Relaxed structures: amorphous Al0.5Sn0.5O1.27N0.32 on GaN

The learned potential PET-MAD made the insulator by melting and quenching. DFT then relaxed each cell, the stacks only partly.

A periodic stack with two interfaces, and hydrogen caps where the channel is cut (Al24Ga120H18N136O69Sn24), relaxed in r2SCAN:
391
Lattice="9.5674 5.5237 0 -9.5674 5.5237 0 0 0 46.6294" pbc="T T T"
Ga 1.655 2.712 0.017
Ga 0.081 5.446 0.041
Ga -9.539 5.507 0.041
Ga 3.238 5.495 0.008
Ga -4.709 8.243 0.013
Ga -3.144 5.503 0.139
Ga -6.318 5.501 0.157
N -3.168 1.833 0.61
N 0.034 1.836 0.639
N 4.85 4.593 0.618
N 0.055 7.325 0.564
N 3.173 7.346 0.603
N -1.568 10.082 0.65
N 1.624 10.095 0.645
N -4.727 4.565 0.705
N -1.531 4.559 0.68
N 1.667 4.555 0.673
N -6.32 7.352 0.685
N -3.113 7.355 0.68
Ga -3.189 1.843 2.578
Ga 0.003 1.845 2.592
Ga 3.196 1.847 2.618
Ga -4.774 4.592 2.63
Ga -1.583 4.593 2.615
Ga 1.606 4.597 2.606
Ga 4.794 4.604 2.58
Ga -3.178 7.372 2.611
Ga 0.01 7.364 2.563
Ga 3.18 7.365 2.568
Ga -1.597 10.118 2.593
Ga 1.593 10.116 2.599
N 0 0 3.237
N -4.784 2.762 3.237
N -1.595 2.762 3.237
N 1.595 2.762 3.237
N 4.784 2.762 3.237
N -6.378 5.524 3.237
N -3.189 5.524 3.237
N 0 5.524 3.237
N 3.189 5.524 3.237
N 6.378 5.524 3.237
N -1.595 8.286 3.237
N 1.595 8.286 3.237
Ga 0 0 5.194
Ga -4.784 2.762 5.194
Ga -1.595 2.762 5.194
Ga 1.595 2.762 5.194
Ga 4.784 2.762 5.194
Ga -6.378 5.524 5.194
Ga -3.189 5.524 5.194
Ga 0 5.524 5.194
Ga 3.189 5.524 5.194
Ga 6.378 5.524 5.194
Ga -1.595 8.286 5.194
Ga 1.595 8.286 5.194
N -3.189 1.841 5.835
N 0 1.841 5.835
N 3.189 1.841 5.835
N -7.973 4.603 5.835
N -4.784 4.603 5.835
N -1.595 4.603 5.835
N 1.595 4.603 5.835
N 4.784 4.603 5.835
N 7.973 4.603 5.835
N -3.189 7.365 5.835
N 0 7.365 5.835
N 3.189 7.365 5.835
Ga -3.189 1.841 7.792
Ga 0 1.841 7.792
Ga 3.189 1.841 7.792
Ga -7.973 4.603 7.792
Ga -4.784 4.603 7.792
Ga -1.595 4.603 7.792
Ga 1.595 4.603 7.792
Ga 4.784 4.603 7.792
Ga 7.973 4.603 7.792
Ga -3.189 7.365 7.792
Ga 0 7.365 7.792
Ga 3.189 7.365 7.792
N 0 0 8.432
N -4.784 2.762 8.432
N -1.595 2.762 8.432
N 1.595 2.762 8.432
N 4.784 2.762 8.432
N -6.378 5.524 8.432
N -3.189 5.524 8.432
N 0 5.524 8.432
N 3.189 5.524 8.432
N 6.378 5.524 8.432
N -1.595 8.286 8.432
N 1.595 8.286 8.432
Ga 0 0 10.389
Ga -4.784 2.762 10.389
Ga -1.595 2.762 10.389
Ga 1.595 2.762 10.389
Ga 4.784 2.762 10.389
Ga -6.378 5.524 10.389
Ga -3.189 5.524 10.389
Ga 0 5.524 10.389
Ga 3.189 5.524 10.389
Ga 6.378 5.524 10.389
Ga -1.595 8.286 10.389
Ga 1.595 8.286 10.389
N -3.189 1.841 11.029
N 0 1.841 11.029
N 3.189 1.841 11.029
N -7.973 4.603 11.029
N -4.784 4.603 11.029
N -1.595 4.603 11.029
N 1.595 4.603 11.029
N 4.784 4.603 11.029
N 7.973 4.603 11.029
N -3.189 7.365 11.029
N 0 7.365 11.029
N 3.189 7.365 11.029
H -3.189 1.841 12.049
H 0 1.841 12.049
H 3.189 1.841 12.049
H -7.973 4.603 12.049
H -1.595 4.603 12.049
H 4.784 4.603 12.049
H -3.189 7.365 12.049
H 0 7.365 12.049
H 3.189 7.365 12.049
H -3.189 1.841 16.009
H 0 1.841 16.009
H 3.189 1.841 16.009
H -7.973 4.603 16.009
H -1.595 4.603 16.009
H 4.784 4.603 16.009
H -3.189 7.365 16.009
H 0 7.365 16.009
H 3.189 7.365 16.009
N -3.189 1.841 17.029
N 0 1.841 17.029
N 3.189 1.841 17.029
N -7.973 4.603 17.029
N -4.784 4.603 17.029
N -1.595 4.603 17.029
N 1.595 4.603 17.029
N 4.784 4.603 17.029
N 7.973 4.603 17.029
N -3.189 7.365 17.029
N 0 7.365 17.029
N 3.189 7.365 17.029
Ga 0 0 17.669
Ga -4.784 2.762 17.669
Ga -1.595 2.762 17.669
Ga 1.595 2.762 17.669
Ga 4.784 2.762 17.669
Ga -6.378 5.524 17.669
Ga -3.189 5.524 17.669
Ga 0 5.524 17.669
Ga 3.189 5.524 17.669
Ga 6.378 5.524 17.669
Ga -1.595 8.286 17.669
Ga 1.595 8.286 17.669
N 0 0 19.626
N -4.784 2.762 19.626
N -1.595 2.762 19.626
N 1.595 2.762 19.626
N 4.784 2.762 19.626
N -6.378 5.524 19.626
N -3.189 5.524 19.626
N 0 5.524 19.626
N 3.189 5.524 19.626
N 6.378 5.524 19.626
N -1.595 8.286 19.626
N 1.595 8.286 19.626
Ga -3.189 1.841 20.266
Ga 0 1.841 20.266
Ga 3.189 1.841 20.266
Ga -7.973 4.603 20.266
Ga -4.784 4.603 20.266
Ga -1.595 4.603 20.266
Ga 1.595 4.603 20.266
Ga 4.784 4.603 20.266
Ga 7.973 4.603 20.266
Ga -3.189 7.365 20.266
Ga 0 7.365 20.266
Ga 3.189 7.365 20.266
N -3.189 1.841 22.223
N 0 1.841 22.223
N 3.189 1.841 22.223
N -7.973 4.603 22.223
N -4.784 4.603 22.223
N -1.595 4.603 22.223
N 1.595 4.603 22.223
N 4.784 4.603 22.223
N 7.973 4.603 22.223
N -3.189 7.365 22.223
N 0 7.365 22.223
N 3.189 7.365 22.223
Ga 0 0 22.863
Ga -4.784 2.762 22.863
Ga -1.595 2.762 22.863
Ga 1.595 2.762 22.863
Ga 4.784 2.762 22.863
Ga -6.378 5.524 22.863
Ga -3.189 5.524 22.863
Ga 0 5.524 22.863
Ga 3.189 5.524 22.863
Ga 6.378 5.524 22.863
Ga -1.595 8.286 22.863
Ga 1.595 8.286 22.863
N 0 0 24.82
N -4.784 2.762 24.82
N -1.595 2.762 24.82
N 1.595 2.762 24.82
N 4.784 2.762 24.82
N -6.378 5.524 24.82
N -3.189 5.524 24.82
N 0 5.524 24.82
N 3.189 5.524 24.82
N 6.378 5.524 24.82
N -1.595 8.286 24.82
N 1.595 8.286 24.82
Ga 3.18 1.845 25.448
Ga 6.371 7.367 25.442
Ga -0.008 1.849 25.472
Ga -4.784 4.615 25.454
Ga -1.596 4.608 25.452
Ga 1.59 4.604 25.471
Ga 4.784 4.611 25.467
Ga 7.956 4.607 25.483
Ga -3.185 7.368 25.465
Ga -0.007 7.367 25.48
Ga 3.182 7.363 25.47
Ga 1.586 10.126 25.453
N -3.263 1.894 27.358
N -0.057 1.874 27.434
N 3.123 1.861 27.389
N -1.616 4.639 27.377
N 1.551 4.616 27.432
N 4.749 4.633 27.4
N 7.89 4.641 27.448
N -4.824 4.668 27.41
N -3.199 7.389 27.402
N 3.138 7.378 27.432
N 1.539 10.14 27.398
N -0.042 7.38 27.457
Ga -4.838 2.819 27.984
Ga -1.68 2.802 28.028
Ga 4.741 2.779 27.986
Ga -3.199 5.547 28.047
Ga 9.493 5.538 28.016
Ga -6.43 5.564 28.002
Ga 1.552 2.788 28.06
Ga -0.044 5.525 28.059
Ga 3.155 5.522 28.071
Ga 6.282 5.621 28.11
Ga -1.635 8.322 28.104
Ga 1.541 8.303 28.056
O -5.037 3.065 29.849
O -2.133 3.064 29.772
O -4.896 8.153 29.776
O -0.078 0.091 29.894
O 3.108 5.287 29.893
O -6.779 5.425 29.891
O -3 5.64 29.886
O 1.52 2.62 29.958
O -0.068 5.429 29.965
N 6.122 5.962 29.996
O 1.576 8.381 29.953
N -1.616 8.417 30.07
Al 1.39 0.921 30.476
Al 3.028 9.264 30.536
Al -3.66 2.276 30.766
Sn -3.416 7.454 30.845
Al -1.734 4.531 30.865
Sn 7.625 4.874 30.973
Al 4.576 5.195 31.047
Sn 1.519 4.495 31.179
Sn -0.038 7.503 31.182
O -0.299 3.703 31.946
N 5.961 3.974 31.92
O 4.634 6.839 31.925
O -2.856 3.359 32.01
O -1.688 6.11 31.96
O 3.324 4.304 32.138
O 1.466 6.488 32.065
O -8.037 6.13 32.216
O -1.194 0.826 32.257
O -6.435 3.823 32.303
O -0.34 9.226 32.516
N -4.372 6.77 32.615
Al -1.458 2.567 32.776
Al 0.105 10.913 32.985
Sn -6.202 5.865 33.121
Sn 3.135 7.382 33.217
Sn 4.655 3.276 33.352
Al -2.698 6.17 33.428
O 2.939 2.354 34.001
O -1.8 7.515 34.19
O -1.736 2.299 34.454
Al -0.465 8.745 34.537
O 1.204 8.132 34.568
O 2.974 6.039 34.661
N 0.076 10.704 34.779
N -3.212 5.262 34.968
O 3.985 8.424 34.966
N -6.305 5.6 35.188
O -4.405 8.173 35.307
Al -4.895 4.439 35.521
Al -6.027 7.424 35.616
Sn -0.794 1.266 35.885
Al -7.97 5.059 35.899
Sn 2.404 7.437 36.04
Sn -2.669 7.208 36.082
O -1.216 8.702 36.221
N -0.306 3.24 36.467
Sn -2.227 4.065 36.535
O 0.933 0.76 37.012
O 1.966 9.307 37.012
O -4.307 4.392 37.15
O 7.529 5.812 37.244
O 3.225 2.35 37.277
N -1.563 5.873 37.49
N 0.212 3.385 37.734
N 2.136 6.578 37.816
N -3.361 8.175 37.955
Sn -1.665 9.516 38.014
O -2.842 2.635 38.081
O 4.783 5.689 38.181
Sn 4.325 3.687 38.402
Sn 0.765 5.233 38.456
Sn 1.475 1.969 38.58
Al 6.425 6.463 38.638
Al -4.24 3.568 38.75
Al 1.917 9.489 38.844
O 3.571 8.709 38.947
O 0.028 9.048 38.888
Al 3.569 6.889 39.019
Sn -2.603 6.502 39.156
N 2.33 3.795 39.388
O -7.289 5.745 39.462
O 7.082 5.059 39.678
N -3.813 5.043 39.843
O 5.415 7.393 39.922
O -0.039 1.341 40.005
O 0.007 6.347 40.018
O 4.819 3.612 40.384
O -1.947 8.011 40.396
O 2.898 6.435 40.529
Al -0.011 8.096 40.523
O 1.459 9.183 40.704
Al 6.51 3.823 40.867
O -0.687 4.073 40.933
Al -0.846 2.428 41.214
Sn 3.02 4.623 41.173
Sn -5.245 5.202 41.185
Sn -8.64 5.561 41.314
Al -0.192 5.617 41.711
Al 5.372 7.328 41.686
O -2.394 1.779 42.065
O -5.091 3.343 42.141
O 4.761 5.77 42.286
O -0.03 7.528 42.254
O 1.355 5.004 42.432
N -6.888 5.535 42.446
O 0.174 1.706 42.52
O -0.532 10.177 42.487
O -4.466 6.486 42.571
O -3.102 9.043 42.613
O 3.315 3.484 42.822
O -1.653 5.604 42.811
Al -0.087 8.74 43.548
Sn -2.872 7.162 43.618
Sn -1.329 0.896 43.665
Sn -6.168 7.142 43.733
Sn -6.326 3.805 43.766
Sn 5.022 4.497 43.795
Al 1.801 4.359 44.016
Al -1.467 4.556 44.231
O 1.472 8.593 44.558
O -1.593 2.813 44.713
O 6.513 5.596 44.718
O -1.373 8.149 44.688
O 1.896 2.699 44.79
O 3.226 5.196 44.8
N -4.521 8.124 44.753
O 4.509 8.275 44.81
O 0.199 4.929 44.853
O -0.123 10.974 44.881
O -6.145 5.493 44.956
O -2.779 5.521 44.973
Ga 1.611 8.291 46.521
Ga -1.564 2.736 46.624
Ga 6.449 5.519 46.619
Ga -1.544 8.258 46.587
Ga 4.788 8.273 46.595
